Relaxed surfaces of AlRu3Cr2 (P-3m1)

Miller indices refer to the conventional cell with roughly a = 4.2 Å, c = 5.2 Å. A slab's termination, or an adsorbate's site, needn't be the most stable one. Unless it was free, the lattice is the bulk crystal's, which may come from another functional.

A (10-12) slab (6 Al, 12 Cr and 18 Ru atoms), relaxed in r2SCAN:
36
Lattice="4.2175 0 0 0 8.8965 0 0 0 25.0343" pbc="T T F"
Cr 2.109 8.887 7.145
Al 2.109 5.969 7.193
Ru 0 1.472 7.348
Cr 2.109 3.007 7.283
Ru 0 4.475 7.341
Ru 0 7.454 7.327
Ru 2.109 1.452 9.306
Cr 0 5.971 9.309
Al 0 2.99 9.382
Ru 2.109 4.49 9.375
Ru 2.109 7.429 9.381
Cr 0 8.881 9.352
Cr 2.109 2.978 11.429
Al 2.109 0.03 11.464
Ru 0 1.517 11.471
Ru 0 4.479 11.459
Cr 2.109 5.968 11.488
Ru 0 7.426 11.464
Cr 0 0.016 13.546
Ru 2.109 1.506 13.575
Cr 0 3.007 13.605
Ru 2.109 4.467 13.564
Al 0 5.954 13.571
Ru 2.109 7.454 13.57
Cr 2.109 0.013 15.724
Ru 0 1.494 15.659
Al 2.109 2.995 15.652
Ru 0 4.532 15.729
Cr 2.109 6 15.683
Ru 0 7.452 15.654
Ru 2.109 1.509 17.693
Ru 2.109 4.511 17.686
Ru 2.109 7.426 17.707
Al 0 0.015 17.841
Cr 0 2.976 17.751
Cr 0 5.993 17.892

A (11-20) slab (6 Al, 12 Cr and 18 Ru atoms), relaxed in r2SCAN:
36
Lattice="5.1689 0 0 0.0387 7.2683 0 0 0 24.9637" pbc="T T F"
Al 0 0 7.153
Cr 3.485 2.43 7.199
Cr 1.722 4.838 7.199
Ru 2.584 0 7.277
Ru 0.891 2.399 7.303
Ru 4.316 4.87 7.303
Cr 1.706 1.153 9.285
Ru 4.318 1.21 9.346
Al 0.019 3.634 9.332
Ru 2.604 3.634 9.296
Ru 0.89 6.058 9.346
Cr 3.501 6.115 9.285
Ru 2.584 0 11.437
Ru 0.878 2.414 11.424
Cr 3.446 2.452 11.416
Cr 1.762 4.817 11.416
Ru 4.33 4.854 11.424
Al 0 0 11.456
Cr 1.743 1.182 13.548
Ru 4.31 1.22 13.54
Al 0.019 3.634 13.508
Ru 2.604 3.634 13.527
Ru 0.898 6.048 13.54
Cr 3.465 6.087 13.548
Al 0 0 15.632
Ru 0.87 2.424 15.618
Ru 4.337 4.844 15.618
Ru 2.584 0 15.668
Cr 3.481 2.482 15.679
Cr 1.726 4.786 15.679
Ru 4.296 1.236 17.661
Ru 2.604 3.634 17.688
Ru 0.911 6.032 17.661
Cr 1.702 1.204 17.764
Al 0.019 3.634 17.81
Cr 3.505 6.064 17.764

A (10-10) slab (4 Al, 8 Cr and 12 Ru atoms, net moment 0.8 μB), relaxed in r2SCAN with the first 8 atoms held:
24
Lattice="4.2175 0 0 0 5.1689 0 0 0 27.7668" pbc="T T F"
Cr 2.109 1.749 12.034
Ru 2.109 4.343 12.062
Ru 0 0.923 13.26
Cr 0 3.517 13.288
Al 2.109 0.058 14.478
Ru 2.109 2.643 14.478
Cr 0 1.768 15.668
Ru 0 4.362 15.696
Al 2.109 0.085 7.266
Ru 2.109 2.659 7.391
Cr 0 1.662 8.293
Ru 0 4.345 8.434
Cr 2.109 3.515 9.649
Ru 2.109 0.912 9.674
Al 0 0.03 10.833
Ru 0 2.608 10.807
Ru 2.109 0.955 16.924
Cr 2.109 3.541 16.941
Al 0 0.04 18.073
Ru 0 2.629 18.107
Cr 2.109 1.779 19.395
Ru 2.109 4.381 19.379
Ru 0 0.92 20.368
Cr 0 3.445 20.46

A (0001) slab (4 Al, 8 Cr and 12 Ru atoms, net moment 0.3 μB), relaxed in r2SCAN with the first 10 atoms held:
24
Lattice="4.2175 0 0 0 7.2684 0 0 0 24.7577" pbc="T T F"
Ru 0 2.393 10.636
Ru 2.109 6.028 10.636
Al 2.109 3.607 11.508
Al 0 7.241 11.508
Ru 2.109 1.186 12.379
Ru 0 4.82 12.379
Cr 0 2.408 13.211
Cr 2.109 6.042 13.211
Ru 2.109 3.593 14.092
Ru 0 7.227 14.092
Ru 0 4.739 7.579
Cr 0 2.271 8.109
Cr 2.109 6.242 8.074
Ru 2.109 3.678 8.932
Ru 0 7.203 8.99
Cr 2.109 1.227 9.76
Cr 0 4.812 9.857
Cr 2.109 1.192 14.996
Cr 0 4.758 15.189
Ru 2.109 5.988 15.701
Ru 0 2.385 15.779
Al 2.109 3.676 16.657
Al 0 7.079 16.686
Ru 2.109 1.192 17.161

A (01-11) slab (8 Al, 16 Cr and 24 Ru atoms), relaxed in r2SCAN with the first 24 atoms held:
48
Lattice="6.6712 0 0 2.6963 7.9591 0 0 0 24.8876" pbc="T T F"
Ru 4.689 0.651 10.197
Ru 0.684 1.985 10.194
Ru 3.372 3.295 10.2
Ru 6.037 4.63 10.197
Ru 2.032 5.965 10.194
Ru 4.72 7.275 10.2
Cr 2.678 1.297 11.669
Cr 5.382 2.652 11.709
Al 1.369 3.964 11.689
Cr 4.027 5.276 11.669
Cr 6.73 6.632 11.709
Al 2.717 7.944 11.689
Ru 4.689 0.654 13.178
Ru 0.706 1.964 13.184
Ru 3.371 3.299 13.181
Ru 6.037 4.633 13.178
Ru 2.054 5.943 13.184
Ru 4.719 7.278 13.181
Cr 2.716 1.321 14.693
Al 5.374 2.633 14.673
Cr 1.36 3.945 14.653
Cr 4.064 5.3 14.693
Al 6.722 6.612 14.673
Cr 2.708 7.924 14.653
Ru 4.68 0.661 7.41
Ru 7.274 2.006 7.396
Ru 3.399 3.289 7.377
Ru 6.028 4.641 7.41
Ru 8.622 5.985 7.396
Ru 4.748 7.269 7.377
Cr 5.331 2.663 8.556
Cr 6.679 6.643 8.556
Al 2.664 1.32 8.746
Cr 1.406 3.959 8.683
Al 4.012 5.299 8.746
Cr 2.754 7.939 8.683
Ru 4.732 0.631 16.197
Ru 0.675 1.945 16.189
Ru 3.37 3.306 16.161
Ru 6.08 4.61 16.197
Ru 2.023 5.924 16.189
Ru 4.718 7.285 16.161
Al 2.701 1.314 17.557
Al 4.049 5.294 17.557
Cr 5.357 2.631 17.689
Cr 1.39 3.926 17.733
Cr 6.705 6.61 17.689
Cr 2.738 7.906 17.733

A (10-11) slab (16 Al, 32 Cr and 48 Ru atoms), relaxed in r2SCAN:
96
Lattice="6.6712 0 0 1.3987 15.9584 0 0 0 26.3266" pbc="T T F"
Ru 0.587 4.602 7.445
Ru 1.825 0.698 7.542
Cr 6.616 2.282 7.73
Cr 5.221 6.377 7.736
Cr 2.605 14.064 7.725
Cr 3.954 10.261 7.763
Ru 4.745 3.892 8.331
Ru 7.359 15.722 8.331
Ru 3.284 7.796 8.353
Ru 1.951 11.697 8.39
Al 6.64 13.312 8.621
Al 4.046 1.439 8.657
Al 2.708 5.348 8.705
Al 1.254 9.263 8.659
Ru 2.004 2.947 9.167
Ru 0.639 6.834 9.192
Ru 4.738 14.901 9.18
Ru 6.059 10.894 9.263
Cr 4.094 12.478 9.549
Cr 5.399 8.462 9.598
Cr 1.355 0.461 9.686
Cr 6.693 4.452 9.792
Ru 6.027 1.996 10.212
Ru 4.685 6.013 10.238
Ru 3.365 10.004 10.197
Ru 2.054 13.97 10.179
Cr 2.661 7.566 10.642
Cr 4.015 3.553 10.689
Cr 1.376 11.499 10.741
Cr 6.729 15.489 10.697
Ru 3.355 1.138 11.169
Ru 2.04 5.147 11.215
Ru 7.374 9.112 11.202
Ru 6.068 13.101 11.17
Al 4.063 14.667 11.629
Al 1.364 2.702 11.655
Al 6.69 6.683 11.692
Al 5.36 10.668 11.693
Ru 4.693 8.245 12.13
Ru 3.388 12.249 12.118
Ru 0.663 0.267 12.174
Ru 6.016 4.244 12.221
Cr 1.37 13.815 12.637
Cr 5.354 1.832 12.657
Cr 4.053 5.822 12.692
Cr 2.713 9.845 12.655
Ru 3.348 3.367 13.169
Ru 2.032 7.367 13.151
Ru 7.366 11.343 13.176
Ru 6.05 15.343 13.159
Cr 5.345 12.887 13.636
Cr 2.645 0.92 13.67
Cr 1.357 4.895 13.691
Cr 6.685 8.865 13.673
Ru 3.382 14.465 14.107
Ru 0.665 2.484 14.153
Ru 6.01 6.461 14.209
Ru 4.705 10.465 14.198
Al 4.038 8.042 14.634
Al 2.708 12.027 14.635
Al 6.635 0.049 14.672
Al 5.334 4.043 14.699
Ru 2.024 9.598 15.126
Ru 7.358 13.563 15.113
Ru 4.645 1.613 15.159
Ru 3.33 5.608 15.157
Cr 2.669 3.22 15.63
Cr 1.351 7.21 15.586
Cr 5.383 15.156 15.638
Cr 6.737 11.144 15.684
Ru 1.972 0.755 16.115
Ru 0.673 4.741 16.148
Ru 6.033 8.706 16.131
Ru 4.714 12.697 16.09
Cr 2.705 14.256 16.536
Cr 6.644 2.29 16.641
Cr 3.999 10.247 16.729
Cr 5.304 6.232 16.778
Ru 4.66 3.808 17.148
Ru 3.339 7.815 17.065
Ru 2.087 11.876 17.135
Ru 7.395 15.762 17.16
Al 6.691 13.362 17.623
Al 3.954 1.313 17.67
Al 2.758 5.398 17.707
Al 1.472 9.447 17.669
Ru 0.776 7.013 17.938
Ru 2.039 2.987 17.996
Ru 6.113 10.913 17.974
Ru 4.654 14.819 17.997
Cr 1.383 0.469 18.597
Cr 6.792 4.646 18.601
Cr 5.444 8.449 18.564
Cr 4.175 12.333 18.591
Ru 6.176 2.052 18.786
Ru 2.14 14.112 18.883

A (10-13) slab (14 Al, 28 Cr and 42 Ru atoms), relaxed in r2SCAN:
84
Lattice="8.4034 0 0 -2.0772 12.1154 0 0 0 25.3142" pbc="T T F"
Al 6.3 12.049 7.369
Cr 2.132 8.987 7.706
Cr 6.361 9.18 7.704
Ru 4.13 10.616 7.729
Ru 0.027 10.675 7.652
Ru 0.051 7.697 8.118
Ru 4.235 7.699 8.127
Cr 2.152 6.148 8.305
Cr 6.363 6.191 8.271
Ru 0.043 4.743 8.634
Ru 4.245 4.747 8.607
Al 2.13 3.259 8.715
Al 6.345 3.26 8.708
Cr 2.144 0.422 9.093
Cr 6.332 0.435 9.147
Ru 0.033 1.805 9.086
Ru 4.216 1.811 9.113
Ru 2.151 10.971 9.537
Ru 6.355 10.963 9.625
Cr 0.07 9.497 9.818
Cr 4.322 9.492 9.806
Ru 2.166 8.069 10.058
Ru 6.337 8.07 10.081
Al 0.043 6.601 10.372
Al 4.241 6.579 10.363
Ru 2.135 5.122 10.627
Ru 6.324 5.125 10.612
Cr 0.015 3.701 10.82
Cr 4.216 3.664 10.806
Ru 2.132 2.188 11.107
Ru 6.329 2.198 11.096
Cr 0.025 0.714 11.381
Cr 4.232 0.686 11.351
Ru 4.246 11.385 11.543
Ru 0.046 11.406 11.551
Al 2.139 9.926 11.89
Al 6.355 9.919 11.927
Ru 4.246 8.429 12.148
Ru 0.042 8.434 12.162
Cr 2.12 7.004 12.399
Cr 6.333 6.987 12.395
Ru 0.047 5.485 12.657
Ru 4.242 5.494 12.657
Cr 2.169 3.975 12.915
Cr 6.359 3.992 12.92
Ru 0.043 2.55 13.166
Ru 4.247 2.546 13.152
Al 2.15 1.053 13.425
Al 6.337 1.06 13.387
Ru 2.166 11.689 13.763
Ru 6.369 11.71 13.77
Cr 4.264 10.266 13.933
Cr 0.057 10.293 13.963
Ru 2.157 8.791 14.207
Ru 6.363 8.781 14.218
Cr 0.073 7.316 14.508
Cr 4.274 7.279 14.494
Ru 2.154 5.857 14.688
Ru 6.368 5.854 14.702
Al 4.246 4.378 14.942
Al 0.048 4.4 14.951
Ru 6.355 2.909 15.233
Ru 2.123 2.91 15.256
Cr -0.032 1.487 15.508
Cr 4.219 1.482 15.496
Ru 6.338 0.016 15.689
Ru 2.138 0.007 15.777
Ru 0.073 9.168 16.201
Ru 4.255 9.174 16.228
Cr 6.36 10.544 16.167
Cr 2.145 10.557 16.221
Al 2.159 7.72 16.599
Al 6.347 7.72 16.607
Ru 0.044 6.233 16.707
Ru 4.246 6.236 16.68
Cr 2.137 4.832 17.01
Cr 6.329 4.788 17.043
Ru 0.053 3.28 17.188
Ru 4.237 3.283 17.196
Ru 0.158 0.363 17.586
Cr 6.33 1.799 17.612
Cr 2.157 1.991 17.607
Ru 4.262 0.303 17.663
Al 4.315 11.046 17.946

A (01-14) slab (10 Al, 20 Cr and 30 Ru atoms), relaxed in r2SCAN:
60
Lattice="4.2175 0 0 0 15.4544 0 0 0 25.3821" pbc="T T F"
Al 2.109 10.154 7.245
Cr 2.109 4.969 7.269
Cr 2.109 15.272 7.317
Ru 2.109 2.502 7.403
Ru 2.109 7.647 7.403
Ru 2.109 12.672 7.445
Cr 0 8.575 8.239
Ru 0 0.839 8.366
Cr 0 3.364 8.415
Ru 0 5.921 8.413
Ru 0 11.094 8.434
Al 0 13.729 8.412
Cr 2.109 11.961 9.63
Al 2.109 1.644 9.714
Ru 2.109 4.242 9.66
Cr 2.109 6.785 9.678
Ru 2.109 9.382 9.673
Ru 2.109 14.532 9.731
Ru 0 7.696 10.775
Cr 0 15.442 10.804
Ru 0 2.549 10.859
Al 0 5.121 10.864
Cr 0 10.244 10.861
Ru 0 12.828 10.858
Ru 2.109 0.779 12.094
Cr 2.109 3.391 12.084
Ru 2.109 5.944 12.122
Al 2.109 8.52 12.076
Ru 2.109 11.102 12.082
Cr 2.109 13.621 12.14
Cr 0 6.845 13.24
Cr 0 1.621 13.295
Ru 0 4.233 13.285
Ru 0 9.364 13.299
Al 0 11.946 13.304
Ru 0 14.523 13.257
Ru 2.109 2.463 14.52
Ru 2.109 7.638 14.522
Cr 2.109 10.222 14.519
Al 2.109 15.345 14.515
Cr 2.109 5.025 14.575
Ru 2.109 12.77 14.605
Ru 0 5.935 15.649
Ru 0 0.77 15.719
Al 0 3.368 15.666
Cr 0 8.505 15.75
Ru 0 11.084 15.707
Cr 0 13.682 15.702
Ru 2.109 9.372 16.946
Cr 2.109 1.648 16.965
Ru 2.109 4.173 17.013
Al 2.109 6.738 16.968
Ru 2.109 14.545 16.967
Cr 2.109 11.891 17.141
Ru 0 7.794 17.935
Ru 0 2.51 17.977
Ru 0 12.819 17.977
Cr 0 0.043 18.111
Cr 0 5.194 18.063
Al 0 10.313 18.134

A (21-32) slab (10 Al, 20 Cr and 30 Ru atoms), relaxed in r2SCAN:
60
Lattice="6.6712 0 0 1.3687 9.7909 0 0 0 25.354" pbc="T T F"
Al 3.933 2.289 7.242
Cr 2.501 8.813 7.214
Cr 6.581 5.596 7.263
Ru 5.865 0.695 7.431
Ru 1.989 3.873 7.397
Ru 4.534 7.169 7.458
Cr 1.405 1.679 8.347
Cr 3.985 4.886 8.344
Ru 3.264 0.017 8.421
Ru 6.007 3.372 8.416
Ru 1.989 6.529 8.427
Al 6.708 8.174 8.389
Cr 5.331 1.089 9.559
Ru 3.353 2.762 9.698
Al 1.336 4.386 9.713
Ru 6.016 6.017 9.691
Cr 4.052 7.65 9.677
Ru 2.025 9.239 9.694
Al 2.665 0.574 10.835
Ru 0.66 2.18 10.81
Cr 5.384 3.836 10.826
Ru 3.375 5.465 10.828
Ru 6.029 8.744 10.846
Cr 1.342 7.081 10.866
Cr 6.665 0.043 12.075
Ru 4.658 1.666 12.057
Cr 2.66 3.273 12.098
Ru 7.354 4.934 12.099
Al 5.349 6.579 12.107
Ru 3.345 8.203 12.093
Al 6.656 2.756 13.247
Ru 1.989 1.133 13.262
Ru 4.651 4.401 13.255
Cr 2.674 6.063 13.256
Ru 7.347 7.67 13.298
Cr 5.34 9.293 13.279
Ru 5.976 0.591 14.508
Cr 3.992 2.255 14.488
Ru 1.959 3.87 14.526
Cr 6.621 5.5 14.528
Ru 4.674 7.155 14.544
Al 2.669 8.761 14.519
Al 3.998 4.95 15.642
Ru 3.309 0.096 15.661
Cr 1.282 1.685 15.677
Ru 5.989 3.319 15.664
Ru 1.981 6.574 15.657
Cr 6.674 8.246 15.796
Ru 3.345 2.807 16.927
Ru 5.998 5.963 16.939
Ru 2.07 9.319 16.933
Al 5.298 1.161 16.965
Cr 1.349 4.449 17.011
Cr 3.929 7.657 17.008
Ru 0.8 2.166 17.896
Ru 6.14 8.641 17.923
Ru 3.345 5.463 17.958
Cr 2.834 0.522 18.14
Cr 5.425 3.739 18.092
Al 1.402 7.047 18.113

A (01-12) slab (6 Al, 12 Cr and 18 Ru atoms, net moment 1.3 μB), relaxed in r2SCAN with the first 14 atoms held:
36
Lattice="4.2175 0 0 0 8.9414 0 0 0 27.017" pbc="T T F"
Cr 0 1.918 11.404
Ru 2.109 6.417 11.412
Ru 0 4.426 12.1
Al 2.109 8.896 12.1
Ru 2.109 2.434 12.789
Cr 0 6.933 12.797
Ru 0 0.441 13.513
Cr 2.109 4.883 13.504
Al 0 2.92 14.201
Ru 2.109 7.391 14.201
Cr 2.109 0.957 14.898
Ru 0 5.4 14.89
Ru 2.109 3.407 15.614
Cr 0 7.849 15.605
Ru 2.109 0.315 7.501
Al 2.109 2.89 7.982
Ru 0 7.396 8.135
Cr 0 1.033 8.463
Ru 2.109 5.433 8.697
Cr 2.109 7.783 9.24
Ru 0 3.411 9.281
Ru 2.109 1.414 10.032
Al 0 5.86 10.05
Ru 0 8.423 10.641
Cr 2.109 3.943 10.66
Ru 0 1.428 16.29
Al 2.109 5.895 16.298
Cr 0 3.921 16.958
Ru 2.109 8.38 16.992
Ru 0 6.402 17.692
Cr 2.109 1.822 17.892
Ru 2.109 4.405 18.397
Al 0 8.866 18.382
Ru 0 2.462 18.919
Cr 2.109 6.912 19.162
Cr 0 5.021 19.766

A (11-21) slab (12 Al, 24 Cr and 36 Ru atoms), relaxed in r2SCAN:
72
Lattice="7.2684 0 0 -0.0551 11.1649 0 0 0 26.1351" pbc="T T F"
Cr 5.843 8.765 7.544
Cr 2.341 3.182 7.624
Ru 3.186 9.671 7.601
Ru 4.829 2.407 8.03
Ru 1.131 7.989 8.008
Al 0.008 1.542 8.208
Al 3.58 7.114 8.155
Ru 2.455 0.814 8.566
Ru 5.993 6.355 8.63
Cr 4.957 0.046 8.745
Cr 1.213 5.635 8.778
Ru 0.014 10.319 9.14
Ru 3.644 4.781 9.167
Cr 6.15 3.944 9.345
Cr 2.357 9.513 9.651
Ru 1.185 3.183 9.843
Ru 4.785 8.799 9.82
Al 3.624 2.387 10.184
Al 7.192 7.958 10.193
Ru 6.056 1.587 10.505
Ru 2.377 7.172 10.485
Cr 1.19 0.778 10.763
Cr 4.809 6.409 10.768
Ru 0.008 5.568 11.091
Ru 3.627 11.16 11.086
Cr 2.483 4.754 11.404
Cr 6.08 10.371 11.394
Ru 4.88 3.997 11.737
Ru 1.18 9.557 11.817
Al -0.003 3.187 12.121
Al 3.629 8.768 12.102
Ru 2.419 2.39 12.427
Ru 6.023 7.966 12.443
Cr 4.827 1.601 12.765
Cr 1.152 7.138 12.764
Ru 0.021 0.79 13.073
Ru 3.613 6.38 13.062
Cr 2.483 0.032 13.371
Cr 6.076 5.569 13.37
Ru 1.215 4.779 13.708
Ru 4.825 10.369 13.692
Al 3.637 3.983 14.014
Al 7.219 9.566 14.033
Ru 2.4 8.777 14.319
Ru 6.023 3.173 14.398
Cr 1.151 2.416 14.731
Cr 4.768 7.964 14.741
Ru 3.626 1.602 15.044
Ru 7.221 7.175 15.049
Cr 6.094 0.761 15.367
Cr 2.444 6.391 15.372
Ru 4.847 5.583 15.63
Ru 1.203 11.163 15.65
Al 3.656 10.376 15.942
Al 0.011 4.782 15.951
Ru 2.449 3.987 16.292
Ru 6.063 9.536 16.315
Cr 1.222 8.822 16.485
Cr 4.753 3.226 16.791
Ru -0.009 2.388 16.968
Ru 3.565 8.016 16.995
Cr 2.422 1.534 17.358
Cr 5.945 7.124 17.389
Ru 4.91 0.814 17.505
Ru 1.179 6.355 17.569
Al 3.626 5.628 17.927
Al 0.054 0.055 17.981
Ru 6.074 4.764 18.105
Ru 2.449 10.345 18.127
Cr 1.293 3.988 18.512
Ru 0.392 8.663 18.534
Cr 5.004 9.57 18.591
